Relaxed structures: amorphous SiO2/HfO2 with an oxide layer of 75% Ca and 25% Ta

Each slab has the added oxide between SiO2 below and HfO2 above. Learned potentials melted, quenched and relaxed it. DFT then relaxed only its middle, for up to 12 steps.

A slab (Ca6Hf24O107Si24Ta2), relaxed in r2SCAN:
163
Lattice="10.5 0 0 0 10.5 0 0 0 29" pbc="T T F"
O 4.413 2.258 5.264
O 3.94 5.146 5.314
O 2.058 3.404 5.453
O 4.41 7.723 5.568
O 2.868 0.084 5.724
O 1.858 6.798 5.723
O 5.436 10.142 5.655
Si 3.628 3.621 5.798
O 9.622 7.086 5.772
O 7.02 7.79 5.93
Si 4.308 0.776 6.012
O 0.536 1.276 5.961
Si 3.434 6.524 6.05
O 0.703 9.109 6.142
Si 5.616 8.594 6.219
O 10.113 3.799 6.293
Si 0.883 2.815 6.382
O 7.891 5.193 6.402
Si 0.564 7.515 6.4
Si 8.194 6.815 6.523
Si 1.424 10.497 6.461
O 8.135 2.381 7.114
Si 8.693 3.921 7.067
O 3.928 3.719 7.387
O 4.317 1.161 7.604
O 3.536 6.479 7.66
O 5.439 8.671 7.836
O 1.507 2.741 7.898
O 0.491 7.145 7.996
O 1.609 0.13 8.083
O 6.822 0.281 8.132
O 8.406 7.182 8.104
Si 4.563 2.6 8.341
Si 7.302 1.797 8.398
O 6.127 2.892 8.439
O 8.848 4.271 8.627
Si 1.221 1.483 8.885
Si 9.74 7.282 9.042
Si 6.03 9.64 8.986
Si 3.728 5.735 9.079
O 10.191 1.625 9.24
O 5.202 6.05 9.626
O 2.767 4.833 9.847
O 9.753 8.707 9.849
O 4.702 10.309 9.774
O 7.808 1.791 9.934
O 4.136 2.445 9.87
O 6.916 8.961 10.1
O 2.124 1.167 10.228
Si 8.886 4.702 10.169
O 9.762 6.081 10.164
Si 3.756 0.947 10.446
Si 9.287 1.844 10.555
O 7.402 5.014 10.645
O 9.499 3.417 11.047
Si 6.014 5.732 11.043
O 9.577 0.525 11.441
Si 9.682 9.375 11.358
Si 6.821 8.645 11.711
O 2.575 6.963 11.829
O 6.324 7.127 11.792
O 4.135 1.158 12.015
O 5.155 4.81 12.006
O 0.532 8.913 12.081
O 3.094 9.468 12.085
Ca 3.346 3.474 12.245
O 8.373 8.842 12.163
O 5.792 9.643 12.423
Si 1.991 8.361 12.475
Si 4.318 10.228 12.891
O 1.939 4.906 13.406
Si 2.683 6.311 13.397
O 7.45 5.153 13.821
Ca 10.089 4.608 14.011
O 4.179 6.283 14.046
O 1.969 7.71 13.989
O 4.844 3.245 14.118
Ta 5.607 4.896 14.137
O 4.123 10.246 14.42
O 10.239 2.612 14.582
O 7.13 7.979 15.023
O 2.249 1.692 15.619
Ca 7.997 9.984 15.616
Hf 7.737 6.307 15.753
Ca 4.915 8.537 15.803
Ca 4.472 1.715 15.935
O 5.982 5.225 15.945
O 9.535 5.587 15.86
Ta 0.531 1.958 16.138
O 6.022 0.004 16.265
O 9.924 0.37 16.254
O 0.489 3.534 17.321
O 4.57 3.648 17.714
O 4.558 6.426 17.844
O 7.766 6.452 17.762
O 7.994 9.138 17.806
O 7.811 3.941 17.889
Ca 2.677 5.083 17.931
O 4.221 9.054 17.854
O 0.763 6.27 17.975
O 0.932 9.106 18.012
O 4.285 1.034 18.07
O 0.988 1.122 18.063
O 7.894 1.121 18.076
Hf 9.633 5.069 18.08
Hf 6.03 4.98 18.267
Hf 6.164 10.383 18.291
Hf 9.684 10.296 18.352
Hf 2.616 10.22 18.489
Hf 4.333 2.502 19.475
Hf 7.868 2.544 19.479
O 2.559 3.546 19.507
Hf 0.9 7.61 19.472
Hf 4.354 7.627 19.46
Hf 7.886 7.724 19.461
Hf 0.887 2.504 19.551
O 9.7 3.64 19.584
O 6.134 8.821 19.6
O 6.082 3.621 19.777
O 9.494 6.28 19.838
O 9.614 8.808 19.752
O 6.108 1.122 19.932
O 9.663 1.089 19.949
O 6.155 6.298 19.912
O 2.658 6.364 19.908
O 2.648 8.839 19.871
O 2.61 1.062 20.011
O 0.868 2.226 21.602
O 4.37 2.223 21.6
O 7.87 2.223 21.6
O 0.868 7.476 21.609
O 4.368 7.474 21.604
O 7.873 7.473 21.607
O 4.37 4.949 21.8
O 7.872 4.948 21.8
O 0.871 4.95 21.802
O 0.871 10.198 21.799
O 4.371 10.198 21.797
O 7.875 10.197 21.799
Hf 2.621 0.813 22.085
Hf 6.123 0.811 22.084
Hf 9.622 0.813 22.086
Hf 2.62 6.064 22.092
Hf 6.122 6.062 22.091
Hf 9.621 6.064 22.093
Hf 0.87 3.476 23.188
Hf 4.37 3.474 23.186
Hf 7.871 3.474 23.186
Hf 0.871 8.729 23.192
Hf 4.372 8.727 23.188
Hf 7.873 8.726 23.19
O 2.623 2.182 23.555
O 6.121 2.182 23.553
O 9.618 2.181 23.558
O 2.62 4.622 23.615
O 6.121 4.622 23.613
O 9.621 4.621 23.616
O 2.626 7.433 23.564
O 6.119 7.434 23.559
O 9.619 7.431 23.568
O 2.62 9.875 23.612
O 6.123 9.875 23.611
O 9.623 9.873 23.615

A slab (Ca6Hf24O107Si24Ta2), relaxed in r2SCAN:
163
Lattice="10.5 0 0 0 10.5 0 0 0 29" pbc="T T F"
O 0.461 9.756 5.285
O 0.655 1.933 5.39
O 9.621 7.134 5.48
O 3.019 0.403 5.718
O 9.746 4.379 5.784
Si 1.363 0.512 5.894
Si 9.87 8.713 5.979
O 8.379 9.39 5.968
Si 10.28 2.947 6.375
Si 9.252 5.818 6.428
O 5.738 10.232 6.397
O 7.651 5.815 6.833
O 3.642 8.702 6.836
Si 4.124 10.233 6.775
O 8.962 2.128 6.913
O 4.944 6.432 6.911
Si 7.14 9.61 7.025
O 2.16 6.698 7.374
O 0.056 8.493 7.431
O 1.25 0.537 7.511
Si 3.674 7.267 7.546
Si 6.43 6.566 7.626
O 0.745 3.134 7.691
O 6.796 8.162 7.689
O 10.139 5.967 7.784
Si 0.728 7.141 8.027
O 7.773 0.113 8.139
O 4.055 0.388 8.269
Si 8.644 1.46 8.365
Si 0.999 1.764 8.547
O 6.143 5.999 9.148
O 3.961 7.389 9.142
O 10.048 1.385 9.194
O 7.685 2.483 9.165
O 2.242 1.798 9.565
O 0.76 7.473 9.609
Si 3.188 0.441 9.709
O 2.074 9.741 9.959
Si 4.942 6.486 10.107
O 4.373 5.061 10.621
Si 0.886 8.838 10.619
Si 7.325 2.263 10.729
O 9.958 9.637 10.785
O 5.77 2.767 10.867
O 4.144 0.532 10.989
O 7.717 0.711 11.04
Ca 0.254 5.98 11.431
O 5.399 7.319 11.373
O 8.255 3.21 11.639
O 7.664 8.627 11.578
Si 8.58 9.956 11.632
Si 5.099 4.01 11.653
O 1.151 8.028 11.958
Si 6.318 8.187 12.417
O 6.331 4.7 12.506
Si 4.555 0.339 12.605
O 8.995 5.559 12.608
O 3.89 3.887 12.722
O 5.442 9.504 12.69
Si 7.965 4.347 12.79
O 1.338 4.877 12.953
O 1.815 2.294 13.175
O 8.856 10.328 13.192
O 3.069 10.468 13.309
O 5.285 1.524 13.352
Si 2.409 3.799 13.41
O 6.624 7.376 13.745
Ca 1.737 8.368 14.031
Si 2.052 0.978 14.087
O 0.678 0.128 14.25
O 8.189 3.754 14.262
Ca 5.101 5.699 14.306
O 3.729 7.512 14.493
Si 9.643 10.159 14.608
Ca 10.149 5.079 14.685
Ca 6.856 2.044 15.026
O 2.715 3.985 14.996
O 9.776 8.566 14.968
O 5.36 3.802 15.54
O 2.563 1.404 15.553
O 1.068 6.821 15.566
O 8.884 0.465 15.766
Ca 7.297 7.9 15.848
O 2.391 9.273 16.109
O 5.47 9.326 16.105
Ta 3.884 2.905 16.201
Ta 4.023 8.172 16.172
O 9.119 6.48 16.278
O 5.366 6.605 16.36
Si 10.378 7.6 16.356
O 5.157 1.47 16.482
O 10.338 9.003 17.36
Hf 2.097 0.167 17.57
O 3.723 4.394 17.625
O 7.433 9.449 17.745
O 7.439 1.523 17.835
O 3.134 1.96 17.832
O 0.322 4.278 17.779
O 7.336 4.326 17.815
O 3.376 7.148 17.81
Hf 5.762 0.153 17.918
O 0.347 1.264 17.866
Hf 9.056 0.242 17.989
O 0.333 6.784 17.972
Hf 5.67 5.526 18.089
O 7.321 6.795 18.081
O 3.89 9.831 18.059
Hf 1.97 5.509 18.241
Hf 9.028 5.462 18.242
O 1.853 9.348 19.243
Hf 0.338 2.75 19.365
Hf 7.291 2.866 19.351
Hf 0.259 8.183 19.45
Hf 3.724 2.889 19.498
O 5.492 3.975 19.501
Hf 7.366 8.22 19.457
Hf 3.749 8.3 19.476
O 9.066 3.958 19.622
O 5.633 9.223 19.586
O 9.104 9.352 19.62
O 5.467 1.452 19.685
O 2.046 4.1 19.657
O 9.07 1.472 19.792
O 5.317 6.697 19.76
O 9.074 6.731 19.881
O 2.013 6.779 19.895
O 2.002 1.551 19.959
O 0.259 2.626 21.527
O 3.756 2.627 21.524
O 7.258 2.628 21.524
O 0.262 7.878 21.52
O 3.76 7.877 21.522
O 7.262 7.879 21.521
O 0.259 0.099 21.72
O 3.759 0.1 21.717
O 7.261 0.102 21.718
O 0.256 5.35 21.721
O 3.76 5.351 21.72
O 7.257 5.35 21.719
Hf 2.008 1.214 22.008
Hf 5.51 1.215 22.006
Hf 9.01 1.215 22.009
Hf 2.008 6.464 22.004
Hf 5.509 6.466 22.005
Hf 9.006 6.464 22.007
Hf 0.257 3.878 23.11
Hf 3.758 3.878 23.109
Hf 7.256 3.878 23.109
Hf 0.259 9.126 23.108
Hf 3.759 9.128 23.106
Hf 7.26 9.129 23.106
O 2.009 2.582 23.481
O 5.508 2.582 23.479
O 9.01 2.583 23.481
O 2.008 5.024 23.532
O 5.508 5.024 23.533
O 9.005 5.024 23.535
O 2.008 7.832 23.475
O 5.511 7.834 23.477
O 9.009 7.833 23.477
O 2.009 10.273 23.534
O 5.508 10.274 23.531
O 9.008 10.275 23.536

A slab (Ca6Hf24O107Si24Ta2), relaxed in r2SCAN:
163
Lattice="10.5 0 0 0 10.5 0 0 0 29" pbc="T T F"
O 3.448 8.718 5.234
O 0.634 7.739 5.389
O 6.03 9.548 5.364
O 8.596 8.468 5.723
O 4.009 0.845 5.831
Si 4.506 9.771 5.946
O 7.993 0.663 5.996
Si 2.166 7.961 5.96
O 9.42 3.087 6.114
Si 7.485 9.611 6.137
O 9.349 5.873 6.206
O 2.666 6.396 6.186
O 3.148 3.468 6.298
Si 9.773 7.464 6.279
O 10.472 0.589 6.38
Si 9.185 1.55 6.674
Si 3.411 1.947 6.893
Si 9.834 4.478 6.919
Si 2.521 4.906 6.894
O 0.948 4.583 7.068
O 1.863 9.152 7.075
Si 1.078 0.036 7.436
O 4.611 9.432 7.543
O 2.069 1.305 7.551
O 7.209 9.273 7.7
O 10.144 7.732 7.855
O 4.399 2.02 8.191
O 8.902 1.745 8.274
O 3.348 5.159 8.252
O 9.188 4.302 8.408
Si 5.838 8.989 8.498
O 0.243 10.16 8.776
O 5.655 7.423 8.886
Si 8.483 3.035 9.11
Si 4.428 6.209 9.109
Si 10.246 8.641 9.215
O 6.865 3.113 9.372
Ca 3.92 0.895 9.964
O 5.362 5.217 9.975
O 3.432 7.009 10.037
O 1.03 7.941 9.993
O 5.896 9.812 9.953
O 9.067 8.414 10.235
Si 5.977 3.847 10.503
O 9.156 3.03 10.554
Si 2.467 8.103 10.711
O 3.043 9.548 10.821
O 4.723 3.022 11.176
Si 6.274 9.94 11.575
O 2.415 1.956 11.696
O 7.045 4.246 11.704
Si 8.677 3.857 11.856
Ca 10.123 7.329 11.859
O 7.762 10.475 11.884
O 0.406 0.096 11.989
O 2.767 4.689 11.98
Si 3.4 3.202 12.139
O 5.16 0.453 12.241
O 9.448 5.186 12.244
O 2.135 7.347 12.164
O 5.846 8.649 12.54
Si 1.624 0.863 12.708
Ca 6.757 6.521 12.823
Hf 9.207 0.695 13.028
O 9.019 2.751 12.955
Si 2.75 6.048 12.954
O 8.631 7.596 13.54
O 4.192 6.334 13.585
O 2.702 10.462 13.572
O 3.57 2.94 13.708
Hf 4.56 9.77 13.787
O 0.782 1.651 13.892
Ca 0.167 3.866 14.018
O 1.561 5.776 14.038
O 7.958 1.293 14.516
O 9.692 9.776 14.534
O 5.796 3.072 14.913
O 6.488 6.008 14.911
Si 8.913 8.383 14.885
O 5.741 0.155 15.171
Si 4.2 3.169 15.182
O 4.397 8.224 15.488
Ca 1.165 0.141 15.608
O 3.909 4.649 15.701
Ta 4.908 6.278 15.694
O 1.652 8.431 15.707
O 7.516 8.691 15.732
Ta 7.241 2.32 15.838
Hf 1.142 6.417 15.934
O 9.739 7.48 16.014
O 8.458 3.624 16.136
O 0.361 4.564 16.07
O 3.541 2.135 16.214
Si 6.745 9.983 16.259
O 3.254 10.12 16.485
Si 3.034 8.454 16.615
O 2.985 6.71 16.778
O 7.891 0.539 16.852
O 5.935 2.165 17.469
O 5.604 6.279 17.493
O 5.734 9.802 17.545
Hf 4.2 0.916 17.642
O 0.293 2.335 17.7
Hf 9.797 4.304 17.768
O 10.424 9.733 17.828
O 0.512 6.204 17.915
Hf 9.602 7.637 18.145
Hf 9.36 1.005 18.344
O 2.715 8.563 18.323
O 8.472 5.827 18.373
O 8.417 2.882 18.604
O 2.605 0.872 18.895
O 7.825 8.212 18.871
O 2.939 3.93 19.014
Ca 2.429 6.072 19.198
Hf 6.617 6.228 19.151
Hf 1.395 9.67 19.324
Hf 6.649 2.495 19.359
Hf 1.585 2.693 19.355
Hf 6.5 9.568 19.437
O 7.84 0.621 19.586
O 5.277 0.856 19.724
O 0.17 4.15 19.7
O 5.941 4.37 19.728
O 0.205 8.028 19.809
O 0.181 0.834 19.887
O 5.455 7.829 19.869
O 1.419 2.599 21.472
O 6.669 2.589 21.473
O 1.422 6.087 21.466
O 6.671 6.091 21.47
O 1.421 9.59 21.471
O 6.672 9.585 21.472
O 4.144 2.588 21.665
O 9.392 2.593 21.663
O 4.146 6.088 21.663
O 9.395 6.091 21.659
O 4.146 9.587 21.663
O 9.397 9.593 21.665
Hf 0.01 0.844 21.955
Hf 5.26 0.838 21.956
Hf 0.012 4.342 21.953
Hf 5.261 4.34 21.955
Hf 0.013 7.84 21.95
Hf 5.264 7.838 21.956
Hf 2.675 2.59 23.054
Hf 7.926 2.59 23.056
Hf 2.676 6.088 23.051
Hf 7.929 6.089 23.053
Hf 2.677 9.587 23.053
Hf 7.927 9.588 23.054
O 1.383 0.845 23.425
O 6.633 0.839 23.425
O 1.384 4.346 23.428
O 6.635 4.342 23.425
O 1.385 7.839 23.422
O 6.636 7.84 23.429
O 3.823 0.836 23.478
O 9.073 0.841 23.481
O 3.826 4.338 23.479
O 9.076 4.34 23.478
O 3.825 7.838 23.479
O 9.077 7.838 23.475

A slab (Ca6Hf24O107Si24Ta2), relaxed in r2SCAN:
163
Lattice="10.5 0 0 0 10.5 0 0 0 29" pbc="T T F"
O 6.463 9.793 5.302
O 0.962 0.732 5.355
O 8.982 10.395 5.363
O 8.366 7.775 5.54
O 3.79 0.089 5.583
O 9.45 2.54 5.604
O 7.145 3.904 5.683
O 9.337 5.275 5.913
Si 7.912 9.303 5.881
Si 9.97 1.032 5.963
O 4.889 5.607 5.986
O 4.597 8.189 6.03
Si 5.062 9.721 6.14
Si 2.286 0.317 6.219
O 4.737 3.018 6.226
Si 8.681 3.822 6.25
Si 5.747 4.28 6.417
Si 9.066 6.73 6.595
Si 4.341 6.861 6.891
O 0.046 7.358 6.925
O 1.889 9.407 6.931
O 2.49 1.681 7.093
O 2.732 6.909 7.236
Si 3.699 2.698 7.415
Si 1.471 7.931 7.488
O 7.829 9.237 7.515
O 9.979 0.842 7.579
O 5.452 10.163 7.679
O 8.748 3.639 7.87
O 8.011 6.479 7.854
O 3.157 4.156 7.956
O 6.177 4.528 7.968
O 5.326 6.929 8.2
O 4.516 2.015 8.634
O 0.675 4.201 8.595
Si 6.609 5.971 8.575
Si 6.807 9.943 8.569
O 7.55 0.862 8.879
Si 9.183 0.912 8.988
O 1.168 8.09 9.047
Si 9.698 3.75 9.191
Si 2.167 4.032 9.279
O 9.7 2.223 9.791
O 6.431 8.988 9.802
O 3.287 0.035 10.035
Si 3.89 1.468 10.003
Ca 10.032 6.891 10.034
O 9.516 10.145 9.957
O 2.589 2.638 10.107
O 6.848 6.343 10.145
O 9.325 4.731 10.377
O 2.212 5.037 10.558
Si 6.813 7.819 10.863
Ca 1.688 9.429 10.928
O 5.078 1.758 11.096
O 8.371 8.219 11.245
Si 8.789 9.836 11.419
O 1.116 7.266 11.516
O 7.471 0.214 11.688
Si 2.152 6.126 11.813
O 3.702 6.55 11.965
Si 6.271 1.32 12.185
O 5.957 7.811 12.205
Ca 2.389 2.993 12.43
O 10.076 9.893 12.373
Ca 8.99 3.615 12.625
O 7.056 2.576 12.693
O 2.538 0.693 12.867
Si 4.548 7.468 13.011
O 3.713 8.879 13.081
O 5.346 0.446 13.228
O 1.756 5.264 13.176
O 0.351 2.285 13.3
Si 3.814 10.456 13.502
O 9.668 5.261 13.885
O 0.695 7.488 14.135
Hf 10.219 9.129 14.233
Si 0.554 5.883 14.298
O 4.879 6.806 14.414
O 8.442 8.839 14.605
O 2.73 2.808 14.653
Ta 1.229 1.676 14.803
O 3.644 0.168 15.124
Ca 6.713 7.896 15.29
O 0.7 10.359 15.45
Ca 3.244 4.652 15.758
O 1.155 5.663 15.8
O 0.328 2.595 16.065
Si 4.84 0.54 16.155
O 5.34 2.069 16.185
O 5.926 9.808 16.168
O 9.946 7.841 17.64
O 4.329 0.244 17.696
O 2.025 4.206 17.691
O 4.649 4.542 17.692
O 7.16 4.501 17.707
O 7.136 7.829 17.654
O 1.922 7.95 17.686
O 1.836 0.91 17.769
Hf 0.763 6.111 17.838
O 9.795 0.802 17.875
O 9.98 4.428 17.862
O 4.728 7.818 17.896
Hf 6.028 2.806 17.974
Hf 0.707 9.654 18.013
O 6.801 0.811 18.096
Hf 0.643 2.622 18.084
Ta 5.997 9.479 18.207
Hf 5.979 6.125 18.291
Hf 8.712 7.815 19.241
Hf 3.196 0.865 19.316
Hf 8.484 0.878 19.327
Hf 3.285 4.318 19.282
Hf 8.618 4.411 19.29
Hf 3.225 7.866 19.266
O 7.475 2.705 19.447
O 2.19 6.082 19.363
O 4.702 2.562 19.527
O 7.45 9.476 19.517
O 2.149 9.624 19.547
O 2.152 2.604 19.623
O 7.457 6.155 19.621
O 10.011 6.173 19.704
O 9.996 9.517 19.713
O 9.93 2.61 19.764
O 4.695 6.04 19.811
O 4.771 9.577 19.766
O 3.577 0.842 21.422
O 8.83 0.848 21.408
O 3.578 4.331 21.429
O 8.831 4.343 21.408
O 3.58 7.83 21.421
O 8.833 7.841 21.405
O 0.855 0.844 21.617
O 6.101 0.844 21.605
O 0.856 4.342 21.62
O 6.103 4.342 21.611
O 0.859 7.844 21.612
O 6.104 7.84 21.601
Hf 4.983 2.592 21.907
Hf 10.24 2.594 21.899
Hf 4.986 6.09 21.906
Hf 10.241 6.094 21.896
Hf 4.987 9.59 21.899
Hf 10.242 9.593 21.897
Hf 2.323 0.84 23.008
Hf 7.571 0.844 22.99
Hf 2.321 4.339 23.013
Hf 7.575 4.344 22.993
Hf 2.323 7.839 23.006
Hf 7.574 7.843 22.988
O 1.171 2.591 23.437
O 3.614 2.584 23.386
O 6.423 2.593 23.427
O 8.862 2.597 23.365
O 1.17 6.094 23.433
O 3.613 6.088 23.381
O 6.423 6.097 23.427
O 8.863 6.097 23.36
O 1.172 9.591 23.434
O 3.615 9.585 23.369
O 6.423 9.593 23.42
O 8.862 9.594 23.358

A slab (Ca6Hf24O107Si24Ta2), relaxed in r2SCAN:
163
Lattice="10.5 0 0 0 10.5 0 0 0 29" pbc="T T F"
O 3.967 4.629 5.275
O 3.258 1.998 5.51
O 1.226 3.705 5.566
O 4.621 7.228 5.608
Si 2.859 3.557 5.87
O 6.643 5.344 5.938
Si 5.016 5.669 6.022
O 9.648 1.973 6.338
O 9.304 4.615 6.318
O 6.356 9.007 6.272
O 3.869 9.921 6.327
O 8.404 7.239 6.376
Si 10.417 3.417 6.548
Si 4.815 8.59 6.542
O 8.76 9.915 6.499
Si 8.084 5.656 6.702
Si 3.644 0.997 6.757
Si 7.81 8.662 6.904
Si 8.967 0.831 7.287
O 5.014 1.647 7.345
O 2.965 3.715 7.481
O 4.716 5.544 7.599
O 7.546 1.38 7.845
O 2.458 1.23 7.899
O 0.539 3.223 8.067
O 4.599 8.04 8.071
O 8.011 5.58 8.331
O 2.336 6.853 8.255
Si 2.073 2.758 8.433
Si 6.07 1.26 8.492
Si 3.93 6.607 8.497
O 7.625 8.585 8.537
O 9.85 0.458 8.581
O 5.637 10.237 8.861
O 10.43 6.488 9.055
O 0.984 8.976 9.147
Si 1.222 7.407 9.269
Si 8.971 6.027 9.57
Si 6.514 9.09 9.645
Si 0.238 10.25 9.745
O 5.975 2.279 9.774
O 2.294 2.94 10.006
O 3.889 5.986 10.001
O 1.445 0.578 10.426
O 5.515 8.066 10.356
O 9.11 4.701 10.504
O 8.654 7.189 10.69
O 10.312 2.41 10.767
O 1.615 7.077 10.815
O 7.435 9.541 10.918
O 9.908 9.621 10.965
Si 1.37 2.071 11.069
Si 6.183 2.959 11.265
Si 2.985 6.279 11.336
Si 9.209 3.355 11.432
O 6.185 4.676 11.353
Si 8.708 8.674 11.432
O 7.806 2.568 11.656
Si 5.214 8.116 11.989
O 2.366 5.107 12.218
O 3.79 7.368 12.191
Ca 0.1 5.806 12.266
O 5.108 2.451 12.401
Ca 3.755 0.591 12.504
O 1.973 2.091 12.526
O 6.325 7.106 12.587
O 5.133 9.571 12.558
O 9.797 3.801 12.83
Si 6.334 5.482 12.778
O 9.019 8.313 12.992
Ca 3.34 3.561 13.62
O 7.68 5.164 13.57
O 5.026 5.127 13.785
O 0.647 9.82 13.946
O 0.408 6.993 14.139
Si 10.222 8.553 14.17
Ca 8.194 3.08 14.252
O 3.676 1.392 14.712
Ca 1.224 1.022 15.188
O 3.111 6.761 15.189
Ca 8.127 6.483 15.409
Ta 4.832 6.096 15.537
O 9.503 8.532 15.644
O 3.003 9.559 15.644
Si 4.142 0.234 15.712
O 9.812 2.359 15.733
O 5.968 7.506 15.662
O 2.323 4.308 15.76
O 9.87 4.966 15.839
Hf 1.275 6.046 15.754
O 5.684 10.275 15.837
O 6.374 4.822 16.089
Ta 9.843 3.508 17.195
O 3.723 0.63 17.269
O 4.171 5.586 17.311
O 1.239 7.538 17.283
Hf 6.328 9.123 17.316
O 7.961 2.542 17.424
O 0.813 10.267 17.354
O 8.101 10.264 17.396
O 1.114 2.521 17.491
O 7.915 7.696 17.471
Hf 2.645 9.269 17.647
O 4.592 3.004 17.716
O 4.461 8.297 17.738
Hf 9.651 9.057 17.656
Hf 2.744 3.925 17.821
Hf 6.468 3.888 17.842
O 0.795 4.966 17.892
O 8.482 4.886 18.149
O 6.059 0.103 18.792
Hf 7.974 1.149 18.961
Hf 0.931 1.157 19.039
Hf 4.437 1.368 19.015
Hf 4.472 6.703 19.04
O 6.113 5.396 19.127
Hf 1.158 6.51 19.101
Hf 7.85 6.532 19.086
O 2.657 0.033 19.305
O 9.739 2.562 19.328
O 2.829 5.343 19.331
O 9.781 7.586 19.344
O 9.704 10.462 19.289
O 6.32 2.53 19.529
O 2.689 2.601 19.492
O 2.65 7.878 19.47
O 6.263 7.87 19.501
O 0.972 1.433 21.147
O 0.975 6.683 21.148
O 4.477 1.433 21.152
O 7.973 1.435 21.15
O 4.476 6.683 21.15
O 7.97 6.684 21.152
O 0.976 3.958 21.343
O 4.478 3.96 21.343
O 7.971 3.961 21.344
O 0.974 9.21 21.343
O 4.477 9.21 21.343
O 7.972 9.212 21.342
Hf 2.727 2.844 21.63
Hf 6.224 2.843 21.634
Hf 9.723 2.845 21.632
Hf 2.725 8.096 21.629
Hf 6.225 8.093 21.633
Hf 9.724 8.096 21.632
Hf 0.975 0.183 22.732
Hf 4.477 0.179 22.735
Hf 7.975 0.181 22.734
Hf 0.976 5.43 22.731
Hf 4.476 5.43 22.734
Hf 7.973 5.429 22.736
O 2.721 1.476 23.104
O 6.228 1.474 23.11
O 9.727 1.474 23.107
O 2.722 6.724 23.101
O 6.224 6.723 23.108
O 9.726 6.721 23.102
O 2.728 4.282 23.158
O 6.223 4.28 23.165
O 9.724 4.28 23.158
O 2.727 9.534 23.156
O 6.226 9.531 23.161
O 9.724 9.532 23.158

A slab (Ca6Hf24O107Si24Ta2), relaxed in r2SCAN:
163
Lattice="10.5 0 0 0 10.5 0 0 0 29" pbc="T T F"
O 2.502 4.258 5.11
O 5.231 5.897 5.332
O 10.445 3.09 5.529
Si 3.899 4.96 5.76
O 7.493 2.953 5.954
O 7.966 6.501 5.989
Si 1.437 3.488 6.123
O 4.702 3.563 6.087
Si 9.06 3.06 6.469
Si 6.396 6.218 6.476
O 0.376 6.528 6.502
O 3.147 6.063 6.732
O 2.119 2.193 6.787
Si 6.14 3.351 6.836
Si 9.309 6.097 6.872
O 9.16 4.525 7.113
O 5.918 7.503 7.332
O 6.425 4.864 7.413
Si 1.668 5.991 7.423
O 9.197 1.808 7.502
O 1.319 4.409 7.483
O 5.834 2.175 7.906
O 5.696 10.062 8.07
O 3.481 0.656 8.152
Si 2.323 1.757 8.34
O 9.209 6.753 8.32
Si 6.169 8.598 8.492
Si 5.029 0.92 8.57
O 7.749 8.847 8.683
O 0.892 1.212 8.861
O 1.892 6.64 8.902
Si 9.854 1.72 8.985
O 3.048 2.789 9.379
Si 8.583 7.69 9.447
O 9.058 0.575 9.741
O 5.429 7.96 9.793
O 9.75 3.047 9.952
O 5.071 1.207 10.186
O 7.603 6.678 10.235
O 9.517 8.583 10.4
O 1.282 4.561 10.451
O 5.391 5.193 10.504
Si 1.674 6.137 10.497
Si 3.697 2.032 10.665
Si 6.03 6.705 10.688
Si 9.347 10.084 10.99
O 2.66 0.947 11.184
Si 0.129 3.702 11.191
O 0.462 6.83 11.344
O 2.968 6.299 11.473
O 4.282 3.037 11.745
O 0.241 10.407 11.771
Si 5.298 4.323 11.89
O 8.066 10.305 11.909
Ca 6.712 1.57 12.028
O 0.74 2.477 12.06
Si 1.384 0.982 12.22
O 9.845 4.704 12.225
O 5.909 7.029 12.22
O 6.708 3.776 12.397
Si 10.024 6.328 12.604
O 8.628 7.007 12.943
Ca 6.978 8.699 12.941
Si 3.295 6.055 13.082
O 4.646 5.107 13.157
O 1.996 0.542 13.611
O 5.7 0.415 13.723
O 2.236 4.952 13.749
Ca 6.969 5.596 13.936
O 0.389 6.637 14.006
O 3.345 7.337 13.991
Ca 0.674 9.659 14.842
O 7.847 9.736 14.76
O 10.276 1.279 14.931
Si 1.189 5.489 14.86
Si 6.631 0.284 15.035
Ca 3.581 1.033 15.082
O 6.445 7.528 15.108
O 0.067 4.383 15.327
O 7.137 1.801 15.374
Ca 4.226 7.933 15.861
O 2.182 2.586 15.963
O 6.546 4.392 16.024
O 8.912 6.565 16.014
Ta 0.364 2.509 16.071
Ta 7.949 8.169 16.065
O 2.531 9.855 16.191
O 5.772 10.133 16.246
O 1.823 5.917 16.313
Si 7.309 3.025 16.395
O 9.483 9.257 16.526
O 8.889 3.257 16.742
Hf 9.495 5.18 17.346
O 0.272 1.315 17.692
O 4.319 6.096 17.755
O 7.244 8.251 17.837
O 6.721 2.778 17.89
O 0.651 3.963 17.944
O 4.257 0.841 17.993
O 4.08 3.567 17.978
Hf 2.55 4.859 17.964
O 4.22 8.761 18.053
O 7.731 0.429 18.183
Hf 5.826 4.736 18.238
O 0.825 9.079 18.247
Hf 2.618 10.087 18.159
O 7.728 5.474 18.288
Hf 9.599 10.199 18.337
Hf 5.878 10.127 18.381
O 9.859 6.445 18.89
O 2.304 6.359 19.304
O 2.247 1.155 19.482
Hf 4.104 2.214 19.508
Hf 0.564 2.471 19.499
Hf 7.681 7.194 19.532
Hf 4.201 7.39 19.508
Hf 7.68 2.056 19.601
Hf 0.754 7.657 19.595
O 5.888 6.244 19.749
O 5.877 1.027 19.887
O 9.521 1.054 19.879
O 9.282 3.546 19.938
O 2.375 3.658 19.928
O 9.303 8.745 19.918
O 5.841 3.609 20
O 2.563 8.817 20.017
O 5.963 8.752 19.974
O 0.641 2.414 21.632
O 4.138 2.414 21.633
O 7.64 2.416 21.631
O 0.642 7.664 21.634
O 4.14 7.664 21.635
O 7.643 7.665 21.634
O 0.647 4.941 21.829
O 4.145 4.94 21.828
O 7.646 4.943 21.826
O 0.645 10.19 21.828
O 4.144 10.19 21.829
O 7.645 10.191 21.826
Hf 2.395 3.826 22.118
Hf 5.895 3.827 22.116
Hf 9.395 3.828 22.116
Hf 2.394 9.076 22.12
Hf 5.894 9.078 22.118
Hf 9.394 9.077 22.119
Hf 0.645 1.163 23.216
Hf 4.145 1.163 23.217
Hf 7.646 1.163 23.215
Hf 0.647 6.412 23.219
Hf 4.147 6.411 23.219
Hf 7.647 6.412 23.218
O 2.396 0.014 23.643
O 5.897 0.015 23.641
O 9.395 0.015 23.642
O 2.391 2.456 23.591
O 5.892 2.457 23.587
O 9.392 2.457 23.588
O 2.398 5.264 23.643
O 5.898 5.265 23.642
O 9.396 5.266 23.642
O 2.392 7.705 23.594
O 5.893 7.706 23.59
O 9.395 7.707 23.592
